Relaxed structures: Fm-3m CaSe(100) on I-42d CuInSe2(110)

8 cells of CaSe(100) on 3 of CuInSe2(110), with [01-1] along [1-10]; the film is strained by +4.0% and −2.3% in the plane and −0.2% along its normal. The learned potential PET-MAD placed the film on the substrate, for up to three pairs of terminations. DFT then relaxed up to 6 Å on each side of the interface, with the rest of the substrate held and the rest of the film rigid, and the same atoms of each slab alone.

The interface (56 Ca, 33 Cu, 33 In and 122 Se atoms), relaxed in r2SCAN+rVV10:
244
Lattice="4.7131 6.689 0 -16.5965 6.689 0 0 0 56" pbc="T T F"
Se -14.044 7.616 7.441
Se -6.941 7.616 7.441
Se 0.162 7.616 7.441
Se -9.491 4.078 7.608
Se -2.388 4.078 7.608
Se -11.881 10.767 7.608
Cu -4.436 3.074 8.329
In -16.115 6.515 8.312
In -9.012 6.515 8.312
In -1.908 6.515 8.312
Cu -13.929 9.763 8.329
Cu -6.826 9.763 8.329
Cu -13.288 6.815 9.55
Cu -6.184 6.815 9.55
Cu 0.919 6.815 9.55
Se -5.91 4.343 9.653
Se 1.193 4.343 9.653
Se -8.3 11.032 9.653
In -1.187 3.265 9.755
In -10.681 9.954 9.755
In -3.577 9.954 9.755
Se -1.371 0.689 9.885
Se -10.864 7.378 9.885
Se -3.761 7.378 9.885
Se -14.312 7.451 11.654
Se -7.209 7.451 11.654
Se -0.105 7.451 11.654
In -4.744 3.377 11.777
In 2.359 3.377 11.777
Cu -9.502 6.684 11.761
Cu -2.399 6.684 11.761
Cu 4.705 6.684 11.761
In -7.134 10.066 11.777
Se -9.405 4.273 11.911
Se -2.302 4.273 11.911
Se -11.795 10.962 11.911
Se -1.115 0.937 13.702
Se -10.609 7.626 13.702
Se -3.506 7.626 13.702
Cu -8.298 3.344 13.825
Cu -1.195 3.345 13.825
In -13.045 6.689 13.825
In -5.942 6.689 13.825
In 1.161 6.689 13.825
Cu -10.688 10.034 13.825
Se -6.005 4.08 13.949
Se 1.099 4.08 13.949
Se -8.395 10.769 13.949
Se -9.556 4.08 15.748
Se -2.453 4.08 15.748
Se -11.946 10.769 15.748
In 0 0 15.871
Cu -4.747 3.345 15.871
Cu 2.357 3.344 15.871
In -9.493 6.689 15.871
In -2.39 6.689 15.871
Cu -7.137 10.034 15.871
Se -14.16 7.626 15.995
Se -7.057 7.626 15.995
Se 0.046 7.626 15.995
Se -5.862 4.282 17.793
Se 1.241 4.282 17.793
Se -8.252 10.971 17.793
In -8.298 3.344 17.917
In -1.195 3.345 17.917
Cu -13.045 6.689 17.917
Cu -5.942 6.689 17.917
Cu 1.161 6.689 17.917
In -10.688 10.034 17.917
Se -1.258 0.735 18.04
Se -10.751 7.424 18.04
Se -3.648 7.424 18.04
Se -14.303 7.424 19.839
Se -7.2 7.424 19.839
Se -0.096 7.424 19.839
Cu 0 0 19.962
In -4.747 3.345 19.962
In 2.357 3.344 19.962
Cu -9.493 6.689 19.962
Cu -2.39 6.689 19.962
In -7.137 10.034 19.962
Se -9.414 4.282 20.086
Se -2.311 4.282 20.086
Se -11.804 10.971 20.086
Se -1.115 0.937 21.884
Se -10.609 7.626 21.884
Se -3.506 7.626 21.884
Cu -8.298 3.344 22.008
Cu -1.195 3.345 22.008
In -13.045 6.689 22.008
In -5.942 6.689 22.008
In 1.161 6.689 22.008
Cu -10.688 10.034 22.008
Se -6.005 4.08 22.132
Se 1.099 4.08 22.132
Se -8.395 10.769 22.132
Se -9.606 4.103 23.819
Se -12.047 10.821 23.86
Cu -4.702 3.273 24.019
Se -2.408 4.031 23.974
In -9.503 6.677 24.045
In -2.352 6.659 24.036
Cu -7.137 10.035 24.021
Se -14.219 7.708 24.12
Se -7.107 7.665 24.085
In -0.059 0.05 24.156
Cu 2.237 3.452 24.215
Se 0.107 7.561 24.247
Se -5.954 4.331 25.808
In -10.593 9.961 25.813
Cu -12.957 6.73 25.86
In -3.622 10.028 25.929
Se -8.231 11.011 25.879
Cu -6.077 6.691 25.987
Se -3.81 7.461 26.056
In -1.209 3.32 26.203
Se -10.693 7.411 26.228
Se 1.248 4.304 26.272
Cu 1.189 6.761 26.317
Se -1.187 0.713 26.511
Cu -2.22 6.693 27.568
Se -7.18 7.392 27.949
Se -9.528 4.372 27.973
Se -13.988 7.128 27.96
In -13.881 9.64 28.048
In -7.16 9.93 27.994
Se -11.591 10.834 28.026
In -5.022 3.477 28.053
Se -2.579 4.444 28.136
Se -0.189 7.598 28.135
Cu -9.466 6.79 28.321
Cu -11.564 13.239 28.307
Se -6.231 4.372 30.476
Se -7.705 10.421 30.622
Ca -13.048 6.689 30.707
Se -10.06 7.065 30.703
Ca -10.69 9.995 30.745
Ca -9.264 4.01 30.783
Ca -6.94 7.359 30.752
Se -4.018 7.818 30.848
Se -13.723 9.664 30.836
Ca -3.307 4.926 30.944
Ca -1.045 8.111 30.889
Se -11.345 12.972 30.872
Se -2.866 2.023 31.03
Ca -0.053 2.455 30.989
Se -0.439 5.287 31.032
Ca 2.352 5.906 30.951
Se -9.38 4.112 33.724
Se -12.957 6.603 33.715
Ca -10.005 7.03 33.693
Se -7.047 7.424 33.722
Se -10.595 9.953 33.72
Ca -7.639 10.368 33.743
Ca -6.392 4.483 33.779
Se -3.493 4.94 33.843
Ca -4.067 7.852 33.755
Se -1.13 8.289 33.83
Ca -13.576 9.545 33.813
Ca -11.216 12.888 33.79
Ca -2.881 2.006 33.851
Se 0.102 2.413 33.867
Ca -0.502 5.346 33.856
Se 2.455 5.758 33.855
Se -2.874 2.005 36.734
Ca 0.084 2.423 36.734
Ca -9.393 4.095 36.734
Se -6.434 4.513 36.734
Ca -3.476 4.931 36.734
Se -0.518 5.35 36.734
Ca 2.44 5.768 36.734
Ca -12.953 6.604 36.734
Se -9.994 7.022 36.734
Ca -7.036 7.44 36.734
Se -4.078 7.858 36.734
Ca -1.12 8.276 36.734
Se -13.554 9.53 36.734
Ca -10.596 9.948 36.734
Se -7.638 10.366 36.734
Se -11.198 12.875 36.734
Ca -2.874 2.005 39.689
Se 0.084 2.423 39.689
Se -9.393 4.095 39.689
Ca -6.434 4.513 39.689
Se -3.476 4.931 39.689
Ca -0.518 5.35 39.689
Se 2.44 5.768 39.689
Se -12.953 6.604 39.689
Ca -9.994 7.022 39.689
Se -7.036 7.44 39.689
Ca -4.078 7.858 39.689
Se -1.12 8.276 39.689
Ca -13.554 9.53 39.689
Se -10.596 9.948 39.689
Ca -7.638 10.366 39.689
Ca -11.198 12.875 39.689
Se -2.874 2.005 42.643
Ca 0.084 2.423 42.643
Ca -9.393 4.095 42.643
Se -6.434 4.513 42.643
Ca -3.476 4.931 42.643
Se -0.518 5.35 42.643
Ca 2.44 5.768 42.643
Ca -12.953 6.604 42.643
Se -9.994 7.022 42.643
Ca -7.036 7.44 42.643
Se -4.078 7.858 42.643
Ca -1.12 8.276 42.643
Se -13.554 9.53 42.643
Ca -10.596 9.948 42.643
Se -7.638 10.366 42.643
Se -11.198 12.875 42.643
Ca -2.872 2.008 45.612
Se 0.083 2.426 45.568
Se -9.393 4.098 45.568
Ca -6.432 4.516 45.612
Se -3.477 4.934 45.568
Ca -0.515 5.352 45.612
Se 2.44 5.77 45.568
Se -12.953 6.606 45.568
Ca -9.992 7.025 45.612
Se -7.037 7.442 45.568
Ca -4.075 7.861 45.612
Se -1.12 8.279 45.568
Ca -13.552 9.533 45.612
Se -10.597 9.951 45.568
Ca -7.635 10.369 45.612
Ca -11.195 12.877 45.612
Ca 0.085 2.426 48.452
Ca -9.391 4.098 48.452
Ca -3.475 4.935 48.452
Ca 2.442 5.771 48.452
Ca -12.951 6.607 48.452
Ca -7.035 7.443 48.452
Ca -1.118 8.279 48.452
Ca -10.595 9.951 48.452
Se -2.874 2.009 48.566
Se -6.434 4.518 48.566
Se -0.517 5.354 48.566
Se -9.994 7.026 48.566
Se -4.077 7.862 48.566
Se -13.554 9.534 48.566
Se -7.637 10.37 48.566
Se -11.197 12.879 48.566

The strained slab of Fm-3m CaSe(100) alone (56 Ca and 56 Se atoms), relaxed in r2SCAN+rVV10:
112
Lattice="4.7131 6.689 0 -16.5965 6.689 0 0 0 32" pbc="T T F"
Se -2.875 2.001 7.124
Se -6.434 4.508 7.125
Se -0.518 5.346 7.124
Se -9.994 7.018 7.122
Se -4.077 7.854 7.124
Se -13.555 9.525 7.123
Se -7.638 10.361 7.123
Se -11.198 12.871 7.123
Ca 0.083 2.418 7.239
Ca -9.391 4.09 7.238
Ca -3.475 4.926 7.24
Ca 2.443 5.761 7.238
Ca -12.951 6.598 7.239
Ca -7.035 7.434 7.239
Ca -1.118 8.271 7.236
Ca -10.595 9.943 7.238
Ca -2.872 1.998 10.077
Se 0.085 2.417 10.12
Se -9.393 4.09 10.119
Ca -6.434 4.507 10.078
Se -3.476 4.927 10.12
Ca -0.516 5.344 10.077
Se 2.44 5.762 10.12
Se -12.952 6.598 10.12
Ca -9.993 7.015 10.076
Se -7.037 7.434 10.12
Ca -4.076 7.852 10.077
Se -1.119 8.271 10.118
Ca -13.553 9.524 10.076
Se -10.596 9.943 10.12
Ca -7.637 10.359 10.077
Ca -11.195 12.868 10.077
Se -2.873 1.998 13.046
Ca 0.085 2.416 13.046
Ca -9.392 4.088 13.046
Se -6.433 4.506 13.046
Ca -3.475 4.924 13.046
Se -0.517 5.342 13.046
Ca 2.442 5.76 13.046
Ca -12.952 6.596 13.046
Se -9.993 7.014 13.046
Ca -7.035 7.433 13.046
Se -4.077 7.851 13.046
Ca -1.118 8.269 13.046
Se -13.553 9.523 13.046
Ca -10.595 9.941 13.046
Se -7.637 10.359 13.046
Se -11.197 12.867 13.046
Ca -2.873 1.998 16
Se 0.085 2.416 16
Se -9.392 4.088 16
Ca -6.433 4.506 16
Se -3.475 4.924 16
Ca -0.517 5.342 16
Se 2.442 5.76 16
Se -12.952 6.596 16
Ca -9.993 7.014 16
Se -7.035 7.433 16
Ca -4.077 7.851 16
Se -1.118 8.269 16
Ca -13.553 9.523 16
Se -10.595 9.941 16
Ca -7.637 10.359 16
Ca -11.197 12.867 16
Se -2.873 1.998 18.955
Ca 0.085 2.416 18.955
Ca -9.392 4.088 18.955
Se -6.433 4.506 18.955
Ca -3.475 4.924 18.955
Se -0.517 5.342 18.955
Ca 2.442 5.76 18.955
Ca -12.952 6.596 18.955
Se -9.993 7.014 18.955
Ca -7.035 7.433 18.955
Se -4.077 7.851 18.955
Ca -1.118 8.269 18.955
Se -13.553 9.523 18.955
Ca -10.595 9.941 18.955
Se -7.637 10.359 18.955
Se -11.197 12.867 18.955
Ca -2.871 2 21.924
Se 0.084 2.418 21.88
Se -9.392 4.091 21.88
Ca -6.431 4.509 21.924
Se -3.476 4.927 21.88
Ca -0.514 5.345 21.924
Se 2.441 5.763 21.88
Se -12.952 6.599 21.88
Ca -9.991 7.017 21.924
Se -7.036 7.435 21.88
Ca -4.074 7.853 21.924
Se -1.119 8.271 21.88
Ca -13.551 9.526 21.924
Se -10.596 9.944 21.88
Ca -7.634 10.362 21.924
Ca -11.194 12.87 21.924
Ca 0.086 2.419 24.764
Ca -9.39 4.091 24.764
Ca -3.474 4.927 24.764
Ca 2.443 5.763 24.764
Ca -12.95 6.599 24.764
Ca -7.034 7.436 24.764
Ca -1.117 8.272 24.764
Ca -10.594 9.944 24.764
Se -2.873 2.002 24.878
Se -6.433 4.51 24.878
Se -0.516 5.346 24.878
Se -9.993 7.019 24.878
Se -4.076 7.855 24.878
Se -13.553 9.527 24.878
Se -7.636 10.363 24.878
Se -11.196 12.871 24.878
